Relaxed crystal structures

MnB4O7 (Cmcm), relaxed in r2SCAN:
{"group": "Cmcm", "cell": {"a": 10.88, "b": 6.64, "c": 5.185}, "sites": [["Mn", "4c", 0, 0.2226, 0.25], ["B", "8e", 0.2933, 0, 0], ["B", "8g", 0.1192, 0.7972, 0.25], ["O", "4c", 0, 0.9028, 0.25], ["O", "8g", 0.2158, 0.9739, 0.25], ["O", "16h", 0.1327, 0.3219, 0.5231]]}

Cu2Mn3O8 (C2/m), relaxed in PBE+U:
{"group": "C2/m", "cell": {"a": 9.676, "b": 5.748, "c": 5.021, "beta": 99.93}, "sites": [["Cu", "4i", 0.2115, 0.5, 0.5743], ["Mn", "2c", 0, 0, 0.5], ["Mn", "4g", 0, 0.2562, 0], ["O", "8j", 0.1198, 0.2285, 0.3611], ["O", "4i", 0.0997, 0, 0.8594], ["O", "4i", 0.1058, 0.5, 0.8871]]}

CuMnO3 (P-1), relaxed in r2SCAN:
{"group": "P-1", "cell": {"a": 5.71, "b": 5.479, "c": 5.168, "alpha": 54.85, "beta": 54.77, "gamma": 50.64}, "sites": [["Cu", "2i", 0.3583, 0.3653, 0.3387], ["Mn", "2i", 0.1577, 0.1551, 0.1619], ["O", "2i", 0.5474, 0.9499, 0.2435], ["O", "2i", 0.2026, 0.5505, 0.9708], ["O", "2i", 0.9165, 0.2178, 0.5855]]}

Cu2MnO4 (Imma), relaxed in r2SCAN:
{"group": "Imma", "cell": {"a": 5.823, "b": 5.757, "c": 8.355}, "sites": [["Cu", "4e", 0, 0.25, 0.1312], ["Mn", "4b", 0, 0, 0.5], ["Cu", "4d", 0.25, 0.25, 0.75], ["O", "8h", 0, 0.9819, 0.2735], ["O", "8i", 0.2802, 0.25, 0.9974]]}

Cu2MnO4 (Cmmm), relaxed in r2SCAN:
{"group": "Cmmm", "cell": {"a": 5.941, "b": 8.424, "c": 2.874}, "sites": [["Cu", "4e", 0.25, 0.25, 0], ["Mn", "2c", 0.5, 0, 0.5], ["O", "4g", 0.2895, 0, 0], ["O", "4j", 0, 0.2754, 0.5]]}

Cu3Mn3O8 (R-3m), relaxed in r2SCAN:
{"group": "R-3m", "cell": {"a": 5.801, "c": 14.519}, "sites": [["Cu", "3a", 0, 0, 0], ["Cu", "6c", 0, 0, 0.3762], ["Mn", "9d", 0.5, 0, 0.5], ["O", "6c", 0, 0, 0.2384], ["O", "18h", 0.152, 0.848, 0.095]]}

Cu2MnO4 (P21/c), relaxed in r2SCAN:
{"group": "P2_1/a", "cell": {"a": 5.15, "b": 9.04, "c": 2.898, "beta": 96.21}, "sites": [["Mn", "2a", 0, 0, 0], ["Cu", "4e", 0.0607, 0.3429, 0.6363], ["O", "4e", 0.2458, 0.0251, 0.5434], ["O", "4e", 0.3997, 0.3015, 0.974]]}

Cu2MnO4 (P21), relaxed in r2SCAN:
{"group": "P2_1", "cell": {"a": 5.04, "b": 9.431, "c": 2.859, "beta": 86.28}, "sites": [["Mn", "2a", 0.7601, 0, 0.0589], ["Cu", "2a", 0.3069, 0.142, 0.7511], ["Cu", "2a", 0.8391, 0.287, 0.4823], ["O", "2a", 0.9987, 0.0446, 0.5382], ["O", "2a", 0.519, 0.9706, 0.5895], ["O", "2a", 0.1046, 0.3145, 0.9428], ["O", "2a", 0.631, 0.1962, 1.0188]]}
